Relaxed crystal structures

Pd6In5 (Immm), relaxed in r2SCAN:
{"group": "Immm", "cell": {"a": 4.479, "b": 6.655, "c": 13.491}, "sites": [["Pd", "4g", 0, 0.2376, 0], ["Pd", "8l", 0, 0.2534, 0.3311], ["In", "2b", 0, 0.5, 0.5], ["In", "4i", 0, 0, 0.1696], ["In", "4j", 0.5, 0, 0.3469]]}

Pd10In7 (P-31m), relaxed in r2SCAN:
{"group": "P-31m", "cell": {"a": 7.862, "c": 5.604}, "sites": [["In", "1b", 0, 0, 0.5], ["In", "6k", 0.3421, 0, 0.1859], ["Pd", "6k", 0.3232, 0, 0.6821], ["Pd", "2c", "1/3", "2/3", 0], ["Pd", "2d", "1/3", "2/3", 0.5]]}

Pd10In7 (Cm), relaxed in r2SCAN:
{"group": "Cm", "cell": {"a": 24.099, "b": 4.405, "c": 5.599, "beta": 93.47}, "sites": [["Pd", "2a", 0, 0, 0], ["In", "2a", 0.005, 0, 0.499], ["Pd", "2a", 0.5635, 0, 0.3468], ["In", "2a", 0.56, 0, 0.8581], ["Pd", "2a", 0.1108, 0, 0.7154], ["In", "2a", 0.1343, 0, 0.2342], ["Pd", "2a", 0.6717, 0, 0], ["Pd", "2a", 0.6758, 0, 0.5073], ["In", "2a", 0.2229, 0, 0.7681], ["In", "2a", 0.7746, 0, 0.2838], ["Pd", "2a", 0.7806, 0, 0.7904], ["Pd", "2a", 0.3329, 0, 0.0527], ["Pd", "2a", 0.3301, 0, 0.5454], ["In", "2a", 0.8882, 0, 0.8218], ["Pd", "2a", 0.8906, 0, 0.3304], ["In", "2a", 0.4454, 0, 0.1795], ["Pd", "2a", 0.4481, 0, 0.6748]]}

Pd7In5 (P2/m), relaxed in r2SCAN:
{"group": "P2/m", "cell": {"a": 8.254, "b": 4.418, "c": 5.629, "beta": 95.77}, "sites": [["Pd", "1a", 0, 0, 0], ["In", "1c", 0, 0, 0.5], ["Pd", "2n", 0.1605, 0.5, 0.3439], ["In", "2n", 0.17, 0.5, 0.8496], ["Pd", "2m", 0.318, 0, 0.7103], ["In", "2m", 0.3517, 0, 0.2228], ["Pd", "1e", 0.5, 0.5, 0], ["Pd", "1h", 0.5, 0.5, 0.5]]}

Pd7In5 (Immm), relaxed in r2SCAN:
{"group": "Immm", "cell": {"a": 4.367, "b": 7.148, "c": 13.086}, "sites": [["Pd", "4g", 0, 0.2246, 0], ["Pd", "8l", 0, 0.263, 0.3293], ["Pd", "2c", 0.5, 0.5, 0], ["In", "2b", 0, 0.5, 0.5], ["In", "4i", 0, 0, 0.1751], ["In", "4j", 0.5, 0, 0.3543]]}

Pd7In5 (C2/m), relaxed in r2SCAN:
{"group": "C2/m", "cell": {"a": 13.862, "b": 4.601, "c": 7.895, "beta": 125.96}, "sites": [["Pd", "2a", 0, 0, 0], ["In", "4i", 0.3453, 0, -0.0005], ["In", "4i", 0.1583, 0, 0.4782], ["In", "2d", 0, 0.5, 0.5], ["Pd", "4i", 0.2563, 0, 0.2492], ["Pd", "4i", 0.5901, 0, 0.2631], ["Pd", "4i", 0.9049, 0, 0.2442]]}

Pd7In5 (P-1), relaxed in r2SCAN:
{"group": "P-1", "cell": {"a": 7.593, "b": 4.666, "c": 7.166, "alpha": 69.18, "beta": 63.96, "gamma": 66.49}, "sites": [["Pd", "1a", 0, 0, 0], ["In", "2i", 0.6911, 0.6292, 0.9987], ["In", "2i", 0.8408, 0.838, 0.4731], ["In", "1h", 0.5, 0.5, 0.5], ["Pd", "2i", 0.2652, 0.7668, 0.2477], ["Pd", "2i", 0.9174, 0.4075, 0.2617], ["Pd", "2i", 0.5638, 0.0794, 0.2444]]}

Pd7In5 (C2/m), relaxed in r2SCAN:
{"group": "C2/m", "cell": {"a": 8.741, "b": 7.03, "c": 6.971, "beta": 107.34}, "sites": [["Pd", "2a", 0, 0, 0], ["In", "2b", 0, 0.5, 0], ["In", "4i", 0.1471, 0, 0.6825], ["In", "4i", 0.302, 0, 0.3158], ["Pd", "4e", 0.25, 0.25, 0], ["Pd", "8j", 0.0853, 0.2809, 0.3435]]}

Y5In3 (P63/mcm), relaxed in r2SCAN:
{"group": "P6_3/mcm", "cell": {"a": 9.057, "c": 6.629}, "sites": [["Y", "4d", "1/3", "2/3", 0], ["Y", "6g", 0.2398, 0, 0.25], ["In", "6g", 0.5993, 0, 0.25]]}

Y3In2 (P4/mbm), relaxed in r2SCAN:
{"group": "P4/mbm", "cell": {"a": 8.155, "c": 4.363}, "sites": [["Y", "2a", 0, 0, 0], ["Y", "4h", 0.1745, 0.6745, 0.5], ["In", "4g", 0.3746, 0.8746, 0]]}
